Relaxed structures: F-43m ZnS(110) on F-43m ScNiBi(110)

4 cells of ZnS(110) on 3 of ScNiBi(110), with [1-10] along [1-1-2]; the film is strained by −0.1% and −0.1% in the plane and +0.2% along its normal. The learned potential PET-MAD placed the film on the substrate, for up to three pairs of terminations. DFT then relaxed up to 6 Å on each side of the interface, with the rest of the substrate held and the rest of the film rigid, and the same atoms of each slab alone.

The interface (33 Bi, 33 Ni, 40 S, 33 Sc and 40 Zn atoms), relaxed in r2SCAN+rVV10:
179
Lattice="4.3807 6.1952 0 -8.7614 6.1952 0 0 0 56" pbc="T T F"
Bi -4.38 3.163 7.251
Bi 0.001 3.163 7.251
Bi -4.38 9.358 7.251
Sc -0.003 0.108 7.558
Ni -2.189 1.647 7.628
Sc -4.384 6.303 7.558
Sc -0.003 6.303 7.558
Ni -6.57 7.842 7.628
Ni -2.19 7.842 7.628
Sc -2.188 3.093 9.575
Ni -4.38 4.637 9.619
Ni 0 4.637 9.619
Sc -6.569 9.289 9.575
Sc -2.188 9.289 9.575
Ni -4.38 10.832 9.619
Bi -6.574 6.178 9.656
Bi -2.193 6.178 9.656
Bi 2.188 6.178 9.656
Sc 0 0.001 11.821
Ni -2.189 1.552 11.826
Bi -4.381 3.099 11.808
Bi 0 3.099 11.808
Sc -4.381 6.196 11.821
Sc 0 6.196 11.821
Ni -6.57 7.748 11.826
Ni -2.189 7.748 11.826
Bi -4.381 9.294 11.808
Sc -2.19 3.098 13.992
Sc 2.19 3.098 13.992
Ni -4.381 4.646 13.992
Ni 0 4.646 13.992
Bi -6.571 6.195 13.992
Bi -2.19 6.195 13.992
Bi 2.19 6.195 13.992
Sc -2.19 9.293 13.992
Ni -4.381 10.842 13.992
Sc 0 0 16.183
Ni -2.19 1.549 16.183
Bi -4.381 3.098 16.183
Bi 0 3.098 16.183
Sc -4.381 6.195 16.183
Sc 0 6.195 16.183
Ni -6.571 7.744 16.183
Ni -2.19 7.744 16.183
Bi -4.381 9.293 16.183
Sc -2.19 3.098 18.373
Sc 2.19 3.098 18.373
Ni -4.381 4.646 18.373
Ni 0 4.646 18.373
Bi -6.571 6.195 18.373
Bi -2.19 6.195 18.373
Bi 2.19 6.195 18.373
Sc -2.19 9.293 18.373
Ni -4.381 10.842 18.373
Sc 0 0 20.563
Ni -2.19 1.549 20.563
Bi -4.381 3.098 20.563
Bi 0 3.098 20.563
Sc -4.381 6.195 20.563
Sc 0 6.195 20.563
Ni -6.571 7.744 20.563
Ni -2.19 7.744 20.563
Bi -4.381 9.293 20.563
Sc -2.19 3.098 22.754
Sc 2.19 3.098 22.754
Ni -4.381 4.646 22.754
Ni 0 4.646 22.754
Bi -6.571 6.195 22.754
Bi -2.19 6.195 22.754
Bi 2.19 6.195 22.754
Sc -2.19 9.293 22.754
Ni -4.381 10.842 22.754
Bi -4.344 3.088 24.919
Sc -4.386 6.193 24.911
Ni -2.179 7.749 24.891
Ni -6.585 7.759 24.916
Bi -4.379 9.302 24.931
Sc -0.024 0.021 24.959
Bi -0.036 3.105 24.953
Sc 0.025 6.187 24.962
Ni 2.188 7.721 24.994
Sc 2.16 3.112 27.047
Bi -2.195 6.17 27.042
Sc -2.128 9.328 27.02
Ni -4.365 4.636 27.082
Bi -6.547 6.197 27.094
Ni -4.387 10.905 27.126
Ni -0.035 4.626 27.171
Sc -2.215 3.073 27.255
Bi 2.142 6.2 27.276
Bi -4.36 9.164 29.012
Ni -2.249 7.724 29.119
Bi 0.226 3.051 29.336
Sc -4.318 6.153 29.277
Ni -6.462 7.653 29.273
Bi -0.125 9.334 29.336
Sc -8.65 6.196 29.404
Sc -0.348 6.165 29.509
Ni 2.149 7.676 29.488
S -5.691 6.949 31.314
Zn -2.733 7.355 31.321
S -3.745 10.683 31.283
Zn -5.771 4.595 31.435
S 1.096 6.885 31.489
Zn -1.335 2.159 31.606
S -1.61 4.479 31.655
Zn 0.723 4.547 31.7
Zn -6.686 7.771 33.289
Zn -4.709 11.151 33.333
S -0.223 1.092 33.364
S -4.69 3.997 33.429
Zn -0.119 7.866 33.363
S 1.991 3.914 33.455
Zn -2.589 4.983 33.618
S -2.383 7.284 33.56
Zn -1.311 1.758 35.313
Zn -5.758 4.798 35.321
Zn 0.853 4.804 35.303
S -5.714 7.127 35.305
S 0.898 7.129 35.315
S -3.601 10.348 35.262
S -1.351 4.074 35.351
Zn -3.588 8.043 35.376
S -0.25 0.974 37.217
S -4.63 4.071 37.217
S 1.94 4.071 37.217
Zn -2.44 4.846 37.217
S -2.44 7.169 37.217
Zn -6.821 7.943 37.217
Zn -0.25 7.943 37.217
Zn -4.63 11.041 37.217
Zn -1.345 1.748 39.119
S -1.345 4.071 39.119
Zn -5.726 4.846 39.119
Zn 0.845 4.846 39.119
S -5.726 7.169 39.119
S 0.845 7.169 39.119
Zn -3.535 7.943 39.119
S -3.535 10.267 39.119
S -0.25 0.974 41.021
S -4.63 4.071 41.021
S 1.94 4.071 41.021
Zn -2.44 4.846 41.021
S -2.44 7.169 41.021
Zn -6.821 7.943 41.021
Zn -0.25 7.943 41.021
Zn -4.63 11.041 41.021
Zn -1.345 1.748 42.923
S -1.345 4.071 42.923
Zn -5.726 4.846 42.923
Zn 0.845 4.846 42.923
S -5.726 7.169 42.923
S 0.845 7.169 42.923
Zn -3.535 7.943 42.923
S -3.535 10.267 42.923
S -0.264 0.987 44.843
S -4.644 4.084 44.843
S 1.927 4.084 44.843
Zn -2.446 4.853 44.796
S -2.454 7.182 44.843
Zn -6.827 7.951 44.796
Zn -0.256 7.951 44.796
Zn -4.636 11.048 44.796
S -1.344 4.075 46.704
S -5.725 7.172 46.704
S 0.846 7.172 46.704
S -3.534 10.27 46.704
Zn -1.338 1.748 46.805
Zn -5.718 4.845 46.805
Zn 0.853 4.845 46.805
Zn -3.528 7.943 46.805
Zn -2.751 5.066 48.183
Zn -7.132 8.163 48.183
Zn -0.561 8.163 48.183
Zn -4.942 11.261 48.183
S -0.327 1.029 48.748
S -4.708 4.127 48.748
S 1.863 4.127 48.748
S -2.518 7.224 48.748

The strained slab of F-43m ZnS(110) alone (40 S and 40 Zn atoms), relaxed in r2SCAN+rVV10:
80
Lattice="4.3807 6.1952 0 -8.7614 6.1952 0 0 0 30.72" pbc="T T F"
S -1.428 4.143 6.681
S -5.809 7.24 6.681
S 0.761 7.242 6.681
S -3.618 10.337 6.681
Zn -1.665 1.987 7.249
Zn -6.045 5.084 7.249
Zn 0.526 5.085 7.249
Zn -3.854 8.181 7.248
Zn -2.441 4.856 8.627
Zn -6.822 7.954 8.626
Zn -0.252 7.953 8.628
Zn -4.631 11.051 8.626
S -0.258 0.989 8.728
S -4.638 4.086 8.729
S 1.933 4.087 8.729
S -2.448 7.184 8.73
Zn -1.361 1.766 10.633
S -1.37 4.096 10.59
Zn -5.743 4.864 10.633
Zn 0.829 4.864 10.633
S -5.751 7.193 10.59
S 0.821 7.193 10.591
Zn -3.553 7.962 10.634
S -3.561 10.291 10.59
S -0.258 0.985 12.508
S -4.639 4.082 12.508
S 1.932 4.082 12.508
Zn -2.449 4.856 12.508
S -2.449 7.18 12.508
Zn -6.83 7.954 12.508
Zn -0.258 7.954 12.508
Zn -4.639 11.052 12.508
Zn -1.354 1.759 14.411
S -1.354 4.082 14.411
Zn -5.734 4.856 14.411
Zn 0.837 4.856 14.411
S -5.734 7.18 14.411
S 0.837 7.18 14.411
Zn -3.544 7.954 14.411
S -3.544 10.277 14.411
S -0.258 0.985 16.313
S -4.639 4.082 16.313
S 1.932 4.082 16.313
Zn -2.449 4.856 16.313
S -2.449 7.18 16.313
Zn -6.83 7.954 16.313
Zn -0.258 7.954 16.313
Zn -4.639 11.052 16.313
Zn -1.354 1.759 18.215
S -1.354 4.082 18.215
Zn -5.734 4.856 18.215
Zn 0.837 4.856 18.215
S -5.734 7.18 18.215
S 0.837 7.18 18.215
Zn -3.544 7.954 18.215
S -3.544 10.277 18.215
S -0.272 0.997 20.135
S -4.653 4.095 20.135
S 1.918 4.095 20.135
Zn -2.455 4.864 20.088
S -2.463 7.193 20.135
Zn -6.835 7.962 20.088
Zn -0.264 7.962 20.088
Zn -4.645 11.059 20.088
S -1.353 4.085 21.995
S -5.734 7.183 21.995
S 0.838 7.183 21.995
S -3.543 10.281 21.995
Zn -1.346 1.758 22.096
Zn -5.727 4.856 22.096
Zn 0.844 4.856 22.096
Zn -3.537 7.954 22.096
Zn -2.76 5.077 23.474
Zn -7.141 8.174 23.474
Zn -0.57 8.174 23.474
Zn -4.95 11.272 23.474
S -0.336 1.04 24.039
S -4.716 4.137 24.039
S 1.855 4.138 24.039
S -2.526 7.235 24.039
